Relaxed structures from a DFT study of the etch step (*Ge)2(*SiH)SiH + HCl(g) → (*Ge)(*SiH)SiHCl + *GeH (HCl breaking the Si-Ge back bond; Ge in place of two of the site's Si neighbours) on Si(100)-(2×1), with one H on each dimer atom

They can include metastable forms and reference structures, such as a clean host or a free molecule. Learned potentials proposed many of the starting structures, and made any amorphous part.

A slab (ClGe2H25Si54), relaxed in r2SCAN+rVV10 with the first 32 atoms held:
82
Lattice="10.8715 0 0 0 10.8715 0 0 0 25" pbc="T T F"
H 0.806 0.806 6.005
H 6.239 0.804 6
H 1.912 1.912 6.005
H 7.35 1.914 6
H 3.524 3.524 6.005
H 8.957 3.522 6
H 4.63 4.63 6.005
H 10.068 4.632 6
H 0.804 6.239 6
H 6.242 6.242 6.005
H 7.348 7.348 6.005
H 1.914 7.35 6
H 3.522 8.957 6
H 8.959 8.959 6.005
H 4.632 10.068 6
H 10.066 10.066 6.005
Si 0 0 6.928
Si 5.436 0 6.928
Si 2.718 2.718 6.928
Si 8.154 2.718 6.928
Si 0 5.436 6.928
Si 5.436 5.436 6.928
Si 2.718 8.154 6.928
Si 8.154 8.154 6.928
Si 4.077 1.359 8.287
Si 9.513 1.359 8.287
Si 1.359 4.077 8.287
Si 6.795 4.077 8.287
Si 4.077 6.795 8.287
Si 9.513 6.795 8.287
Si 1.359 9.513 8.287
Si 6.795 9.513 8.287
Si 8.131 0.023 9.644
Si 5.46 2.695 9.643
Si 10.85 2.74 9.644
Si 8.176 5.413 9.642
Si 2.696 5.46 9.645
Si 0.022 8.133 9.64
Si 5.41 8.175 9.645
Si 2.74 10.848 9.642
Si 1.359 1.355 10.92
Si 4.08 4.077 10.919
Si 6.792 6.792 10.918
Si 9.515 9.515 10.919
Si 6.794 1.358 11.085
Si 9.513 4.079 11.081
Si 1.359 6.802 11.079
Si 4.072 9.51 11.084
Si 2.729 2.708 12.226
Si 5.445 5.425 12.237
Si 8.151 8.156 12.228
Si 0.003 10.869 12.242
Si 8.159 2.716 12.483
Si 10.859 5.457 12.47
Si 2.696 8.171 12.488
Si 5.43 10.868 12.482
Si 9.585 1.279 13.725
Si 3.999 1.428 13.721
Ge 1.423 4.007 13.75
Si 6.727 4.145 13.725
Si 9.437 6.882 13.719
Si 6.878 9.446 13.718
Si 1.277 9.593 13.75
Ge 4.14 6.724 13.771
Si 4.953 3.195 14.948
Si 7.673 5.927 14.944
Si 6.001 7.651 14.949
Si 8.655 10.37 14.942
Si 2.213 0.512 14.958
Si 0.487 2.182 14.969
Si 3.252 4.884 15.008
Si 10.351 8.666 14.954
H 5.351 2.794 16.33
H 8.055 5.554 16.338
H 8.265 10.75 16.333
H 2.608 0.164 16.351
H 0.108 2.558 16.362
H 2.886 5.218 16.412
H 5.67 8.036 16.363
H 10.69 8.279 16.354
H 3.944 8.063 16.957
Cl 2.706 8.132 17.312

A slab (ClGe2H25Si54), relaxed in r2SCAN+rVV10 with the first 32 atoms held:
82
Lattice="10.8715 0 0 0 10.8715 0 0 0 25" pbc="T T F"
H 0.806 0.806 6.005
H 6.239 0.804 6
H 1.912 1.912 6.005
H 7.35 1.914 6
H 3.524 3.524 6.005
H 8.957 3.522 6
H 4.63 4.63 6.005
H 10.068 4.632 6
H 0.804 6.239 6
H 6.242 6.242 6.005
H 7.348 7.348 6.005
H 1.914 7.35 6
H 3.522 8.957 6
H 8.959 8.959 6.005
H 4.632 10.068 6
H 10.066 10.066 6.005
Si 0 0 6.928
Si 5.436 0 6.928
Si 2.718 2.718 6.928
Si 8.154 2.718 6.928
Si 0 5.436 6.928
Si 5.436 5.436 6.928
Si 2.718 8.154 6.928
Si 8.154 8.154 6.928
Si 4.077 1.359 8.287
Si 9.513 1.359 8.287
Si 1.359 4.077 8.287
Si 6.795 4.077 8.287
Si 4.077 6.795 8.287
Si 9.513 6.795 8.287
Si 1.359 9.513 8.287
Si 6.795 9.513 8.287
Si 8.13 0.026 9.643
Si 5.461 2.701 9.643
Si 10.857 2.737 9.638
Si 8.146 5.426 9.631
Si 2.7 5.46 9.645
Si 0.032 8.132 9.639
Si 5.41 8.173 9.655
Si 2.747 10.832 9.653
Si 1.374 1.355 10.918
Si 4.093 4.092 10.927
Si 6.776 6.79 10.947
Si 9.524 9.519 10.904
Si 9.477 4.072 11.025
Si 6.79 1.362 11.085
Si 1.364 6.797 11.083
Si 4.074 9.488 11.119
Si 2.744 2.723 12.221
Si 8.156 8.174 12.216
Si 0.016 10.869 12.23
Si 5.44 5.413 12.296
Si 10.789 5.46 12.391
Si 5.427 0.015 12.493
Si 8.177 2.713 12.468
Si 2.705 8.125 12.547
Ge 1.299 3.976 13.627
Si 9.608 1.281 13.714
Si 3.998 1.46 13.743
Si 6.783 4.144 13.739
Si 9.447 6.898 13.698
Si 6.918 9.492 13.702
Si 1.288 9.602 13.745
Ge 4.203 6.726 13.888
H 2.22 4.917 14.407
Si 7.704 5.964 14.947
Si 10.37 8.672 14.945
Si 8.684 10.389 14.94
Si 2.211 0.524 14.967
Si 0.483 2.197 14.974
Si 5.119 3.086 15.029
Si 6.074 7.735 14.967
Si 4.064 5.103 15.715
H 5.69 2.487 16.273
H 8.109 5.586 16.333
H 10.736 8.277 16.337
H 8.285 10.772 16.326
H 2.595 0.143 16.358
H 0.08 2.599 16.35
H 5.731 8.123 16.365
H 5.122 5.63 16.631
Cl 2.45 4.99 17.02

A slab (ClGe2H25Si54), relaxed in r2SCAN+rVV10 with the first 32 atoms held:
82
Lattice="10.8715 0 0 0 10.8715 0 0 0 25" pbc="T T F"
H 0.806 0.806 6.005
H 6.239 0.804 6
H 1.912 1.912 6.005
H 7.35 1.914 6
H 3.524 3.524 6.005
H 8.957 3.522 6
H 4.63 4.63 6.005
H 10.068 4.632 6
H 0.804 6.239 6
H 6.242 6.242 6.005
H 7.348 7.348 6.005
H 1.914 7.35 6
H 3.522 8.957 6
H 8.959 8.959 6.005
H 4.632 10.068 6
H 10.066 10.066 6.005
Si 0 0 6.928
Si 5.436 0 6.928
Si 2.718 2.718 6.928
Si 8.154 2.718 6.928
Si 0 5.436 6.928
Si 5.436 5.436 6.928
Si 2.718 8.154 6.928
Si 8.154 8.154 6.928
Si 4.077 1.359 8.287
Si 9.513 1.359 8.287
Si 1.359 4.077 8.287
Si 6.795 4.077 8.287
Si 4.077 6.795 8.287
Si 9.513 6.795 8.287
Si 1.359 9.513 8.287
Si 6.795 9.513 8.287
Si 8.13 0.023 9.644
Si 5.459 2.694 9.643
Si 10.85 2.743 9.645
Si 8.177 5.414 9.642
Si 2.694 5.457 9.645
Si 0.02 8.132 9.64
Si 5.414 8.175 9.645
Si 2.741 10.85 9.642
Si 1.361 1.361 10.919
Si 4.077 4.074 10.919
Si 6.798 6.794 10.92
Si 9.51 9.51 10.918
Si 6.796 1.359 11.085
Si 9.514 4.081 11.084
Si 1.352 6.795 11.079
Si 4.076 9.513 11.081
Si 10.869 0.002 12.228
Si 2.729 2.708 12.236
Si 5.446 5.425 12.227
Si 8.156 8.151 12.242
Si 8.157 2.723 12.483
Si 10.854 5.457 12.485
Si 2.697 8.166 12.47
Si 5.438 10.866 12.484
Si 9.578 1.275 13.719
Si 4.009 1.427 13.726
Si 6.725 4.154 13.722
Si 9.433 6.876 13.748
Si 6.875 9.439 13.727
Si 1.272 9.588 13.72
Ge 1.43 4.014 13.767
Ge 4.147 6.731 13.751
Si 2.226 0.482 14.944
Si 0.504 2.154 14.947
Si 4.958 3.201 14.95
Si 8.656 10.369 14.944
Si 3.268 4.902 15.007
Si 7.643 5.94 14.957
Si 5.973 7.665 14.97
Si 10.361 8.672 14.956
H 2.597 0.101 16.339
H 5.359 2.805 16.332
H 7.997 5.546 16.349
H 8.276 10.759 16.334
H 0.121 2.494 16.361
H 2.927 5.27 16.409
H 5.599 8.043 16.364
H 10.747 8.327 16.353
H 0.097 4.216 16.927
Cl 0.018 5.442 17.321

A slab (ClGe2H25Si54), relaxed in r2SCAN+rVV10 with the first 32 atoms held:
82
Lattice="10.8715 0 0 0 10.8715 0 0 0 25" pbc="T T F"
H 0.806 0.806 6.005
H 6.239 0.804 6
H 1.912 1.912 6.005
H 7.35 1.914 6
H 3.524 3.524 6.005
H 8.957 3.522 6
H 4.63 4.63 6.005
H 10.068 4.632 6
H 0.804 6.239 6
H 6.242 6.242 6.005
H 7.348 7.348 6.005
H 1.914 7.35 6
H 3.522 8.957 6
H 8.959 8.959 6.005
H 4.632 10.068 6
H 10.066 10.066 6.005
Si 0 0 6.928
Si 5.436 0 6.928
Si 2.718 2.718 6.928
Si 8.154 2.718 6.928
Si 0 5.436 6.928
Si 5.436 5.436 6.928
Si 2.718 8.154 6.928
Si 8.154 8.154 6.928
Si 4.077 1.359 8.287
Si 9.513 1.359 8.287
Si 1.359 4.077 8.287
Si 6.795 4.077 8.287
Si 4.077 6.795 8.287
Si 9.513 6.795 8.287
Si 1.359 9.513 8.287
Si 6.795 9.513 8.287
Si 8.131 0.023 9.644
Si 5.46 2.694 9.644
Si 10.85 2.74 9.645
Si 8.175 5.413 9.641
Si 2.697 5.459 9.645
Si 0.022 8.133 9.64
Si 5.41 8.176 9.645
Si 2.74 10.848 9.642
Si 1.359 1.355 10.92
Si 4.08 4.076 10.921
Si 6.792 6.793 10.918
Si 9.515 9.515 10.918
Si 6.794 1.357 11.087
Si 9.511 4.078 11.08
Si 1.36 6.801 11.078
Si 4.073 9.512 11.085
Si 2.73 2.706 12.229
Si 5.446 5.425 12.237
Si 8.15 8.157 12.227
Si 0.003 10.869 12.242
Si 8.159 2.716 12.484
Si 10.856 5.46 12.467
Si 2.697 8.171 12.486
Si 5.433 10.865 12.486
Si 9.584 1.277 13.726
Si 3.999 1.425 13.727
Ge 1.413 4.004 13.748
Si 6.731 4.149 13.726
Si 9.434 6.882 13.716
Si 6.875 9.438 13.722
Si 1.275 9.589 13.749
Ge 4.155 6.74 13.768
Si 4.959 3.194 14.949
Si 7.67 5.935 14.945
Si 8.652 10.369 14.941
Si 2.212 0.505 14.961
Si 0.486 2.177 14.972
Si 3.259 4.885 14.976
Si 5.999 7.659 14.979
Si 10.347 8.664 14.953
H 5.342 2.808 16.339
H 8.066 5.549 16.332
H 10.69 8.275 16.349
H 8.267 10.749 16.333
H 2.603 0.154 16.355
H 0.108 2.555 16.366
H 2.889 5.216 16.396
H 5.656 8.038 16.378
H 2.831 6.924 16.994
Cl 2.734 8.174 17.295
